Relaxed surfaces of NiMn2O4 (P4122)

Miller indices refer to the conventional cell with roughly a = 5.9 Å, c = 8.4 Å. A slab's termination, or an adsorbate's site, needn't be the most stable one. Unless it was free, the lattice is the bulk crystal's, which may come from another functional.

A (110) slab (24 Mn, 12 Ni and 48 O atoms, net moment 72 μB), relaxed in r2SCAN+U:
84
Lattice="8.3443 0 0 0 8.4305 0 0 0 26.9258" pbc="T T F"
O 0.152 0.919 8.041
O 6.449 7.431 8.016
O 2.012 2.874 8.114
O 4.359 5.5 8.124
O 4.077 0.808 8.201
O 2.007 7.548 8.239
Mn 2.091 1.041 8.313
Mn 6.299 1.071 8.262
Ni 0.11 3.159 8.315
Ni 6.282 5.316 8.309
Mn 4.223 7.32 8.303
Mn 0.038 7.387 8.264
O 6.451 3.189 8.411
O 8.315 5.356 8.428
Mn 3.177 4.202 9.047
O 2.169 0.968 10.201
O 4.145 7.463 10.215
Ni 4.199 1.076 10.324
O 6.235 1.337 10.341
Mn 6.299 3.188 10.318
O 8.243 3.318 10.308
O 6.481 5.133 10.314
Mn 0.069 5.275 10.337
Ni 2.141 7.34 10.339
O 4.372 3.192 10.422
O 1.991 5.238 10.429
O 0.108 7.117 10.378
Mn 1.062 2.081 11.39
Mn 5.293 6.363 11.388
O 4.264 1.294 12.338
O 6.145 3.161 12.257
O 0.222 5.268 12.268
Ni 6.317 1.072 12.389
Mn 4.22 3.181 12.389
O 2.304 3.288 12.428
O 4.064 5.124 12.43
Mn 2.149 5.24 12.396
O 2.099 7.128 12.354
Ni 0.046 7.364 12.41
O 0.018 0.962 12.636
O 6.352 7.484 12.642
Mn 3.18 0 13.418
Mn 7.352 4.215 13.508
O 4.19 3.253 14.289
O 2.179 5.161 14.284
O 6.476 0.928 14.498
Mn 0.048 1.034 14.536
Ni 2.145 3.144 14.537
Ni 4.218 5.282 14.516
Mn 6.322 7.405 14.53
O 8.236 7.522 14.496
O 0.092 2.921 14.587
O 6.271 5.518 14.572
O 1.973 1.054 14.669
O 4.394 7.378 14.658
Mn 5.234 2.134 15.536
Mn 1.12 6.282 15.537
O 0.2 1.024 16.504
O 4.281 5.529 16.548
O 6.163 7.408 16.497
O 4.071 0.898 16.618
Mn 2.127 1.027 16.608
O 2.063 2.879 16.585
Ni 0.027 3.14 16.601
Ni 6.313 5.306 16.587
Mn 4.241 7.371 16.589
O 2.309 7.512 16.612
O 6.341 3.248 16.725
O 8.317 5.182 16.711
Mn 7.349 0.013 17.878
O 2.279 1.026 18.515
O 4.143 7.29 18.497
Ni 4.283 1.056 18.611
Mn 6.264 3.174 18.613
Mn 0.051 5.326 18.622
Ni 2.11 7.329 18.617
Mn 2.127 3.144 18.664
O 8.25 3.408 18.725
O 6.179 5.098 18.687
Mn 4.21 5.259 18.662
O 6.184 1.342 18.812
O 0.187 7.145 18.802
O 4.325 3.297 18.885
O 2.277 5.214 18.91

A (001) slab (16 Mn, 8 Ni and 32 O atoms, net moment 48 μB), relaxed in r2SCAN+U with the first 26 atoms held:
56
Lattice="5.9613 0 0 0 5.9613 0 0 0 30.0881" pbc="T T F"
O 4.371 5.741 11.444
Ni 0 4.449 11.475
Mn 2.981 4.459 11.475
O 1.59 5.741 11.505
O 1.584 3.089 11.637
Mn 4.496 1.465 12.518
O 2.872 4.378 13.398
O 0.221 4.371 13.53
Ni 1.512 0 13.561
O 0.221 1.59 13.592
Mn 1.502 2.981 13.561
O 2.872 1.584 13.723
Mn 4.496 4.496 14.604
O 1.584 2.872 15.484
O 1.59 0.221 15.616
Ni 0 1.512 15.647
Mn 2.981 1.502 15.647
O 4.371 0.221 15.678
O 4.378 2.872 15.809
Mn 1.465 4.496 16.69
O 3.089 1.584 17.57
Ni 4.449 0 17.733
O 5.741 1.59 17.702
Mn 4.459 2.981 17.733
O 5.741 4.371 17.764
O 3.089 4.378 17.896
O 4.3 0.289 7.402
O 1.502 2.742 7.445
Ni 5.921 1.469 7.495
O 1.523 0.191 7.579
Mn 2.954 1.46 7.579
O 4.307 2.792 7.57
Mn 1.464 4.408 8.209
O 3.107 1.573 9.418
Mn 4.461 2.995 9.397
O 5.803 4.351 9.365
Ni 4.46 5.91 9.395
O 5.696 1.576 9.486
O 3.058 4.367 9.522
Mn 1.428 1.458 10.484
O 4.385 3.129 11.34
Mn 1.462 1.527 18.764
O 4.357 3.073 19.723
O 4.396 5.7 19.743
O 1.565 3.198 19.85
Ni 0.026 4.482 19.81
Mn 2.96 4.465 19.81
O 1.604 5.828 19.879
Mn 4.367 1.286 20.892
O 2.89 4.464 21.787
Ni 1.475 0.211 21.867
Mn 1.495 3.085 21.949
O 0.25 4.568 21.981
O 2.804 1.721 22.15
O 0.026 1.849 22.085
Mn 4.575 3.524 22.369

A (210) slab (32 Mn, 16 Ni and 64 O atoms, net moment 96 μB), relaxed in r2SCAN+U:
112
Lattice="8.3443 0 0 0 13.3298 0 0 0 24.9629" pbc="T T F"
O 4.227 8.803 7.238
Ni 6.166 8.865 7.446
O 8.156 8.866 7.432
O 2.3 5.146 7.663
O 6.325 10.861 7.691
Mn 3.029 7.203 7.787
O 6.032 4.242 7.928
Mn 4.06 10.536 7.941
Mn 8.281 10.715 7.927
O 1.917 10.889 7.928
Ni 4.076 4.382 7.95
O 8.172 12.636 8.297
O 4.224 12.396 8.43
O 8.2 6.134 8.507
Mn 6.203 12.608 8.547
Mn 6.322 5.961 8.578
Mn 2.014 12.675 8.61
O 4.43 6.125 8.779
O 1.939 1.143 8.954
Mn 1.098 4.724 8.985
O 6.435 7.864 9.108
Mn 0 8.006 9.132
Ni 0.007 1.249 9.2
O 6.307 1.116 9.302
O 1.909 7.971 9.267
Ni 6.219 3.332 9.716
O 4.128 3.581 9.768
O 0.02 9.746 9.817
O 4.062 10.084 9.788
O 0.016 3.248 9.865
Ni 2.043 9.992 9.872
Mn 3.092 1.971 10.361
O 2.126 11.982 10.401
O 2.202 5.421 10.511
Mn 5.196 8.633 10.536
Ni 4.131 11.997 10.539
O 6.038 5.225 10.555
Mn 4.164 5.337 10.559
O 6.157 12.211 10.636
O 0.126 7.384 10.984
Mn 2.037 7.304 11.131
Mn 6.229 0.651 11.164
O 8.172 0.806 11.154
O 3.961 7.168 11.189
O 4.295 0.636 11.336
O 6.412 2.534 11.625
O 2.002 9.1 11.691
Mn 8.335 2.662 11.754
Ni 8.276 9.332 11.782
O 1.914 2.584 11.934
Mn 7.298 5.998 11.883
Mn 1.02 12.662 11.902
O 6.218 9.367 12.076
O 4.045 4.788 12.34
O 0.024 4.402 12.434
Ni 2.044 4.632 12.467
Ni 6.216 11.363 12.496
O 4.196 11.593 12.528
O 8.217 11.208 12.623
O 2.046 6.629 12.887
O 6.086 0.082 13.029
Mn 5.192 3.334 13.061
Mn 3.126 9.997 13.08
Mn 4.163 0.004 13.209
Ni 4.103 6.664 13.181
O 2.24 0.132 13.338
O 6.174 6.896 13.272
O 0.123 2.03 13.627
O 4 1.86 13.809
Mn 2.057 2.015 13.799
Mn 6.209 8.692 13.832
O 8.133 8.828 13.774
O 4.298 8.612 13.978
O 1.985 3.785 14.327
Ni 8.303 3.998 14.424
Mn 1.024 7.363 14.427
Mn 8.336 10.659 14.404
O 1.866 10.771 14.408
O 6.374 10.574 14.452
Mn 7.264 0.695 14.602
O 6.298 4.014 14.562
Ni 6.215 6.004 15.09
O 4.193 6.25 15.146
O 4.188 12.748 15.097
O 8.234 5.912 15.175
O 8.3 12.415 15.195
Ni 2.046 12.664 15.247
O 2.135 1.55 15.661
O 6.081 8.025 15.696
Ni 4.179 1.417 15.763
Mn 4.172 7.989 15.831
O 2.263 8.132 15.855
O 6.111 1.523 16.008
Mn 5.27 11.271 15.978
O 0.258 9.871 16.184
Mn 6.186 3.32 16.353
Mn 2.031 3.387 16.416
Mn 2.149 10.035 16.385
O 0.052 3.6 16.533
O 4.028 9.862 16.456
O 3.999 3.36 16.666
O 6.09 5.107 17.035
Mn 4.109 5.281 17.036
Mn 8.232 5.46 17.022
Ni 8.249 11.614 17.013
O 1.859 11.754 17.035
Mn 7.202 8.792 17.175
O 2.153 5.134 17.272
O 6.472 10.85 17.3
Ni 1.994 7.131 17.517
O 3.984 7.13 17.531
O 0.055 7.193 17.725
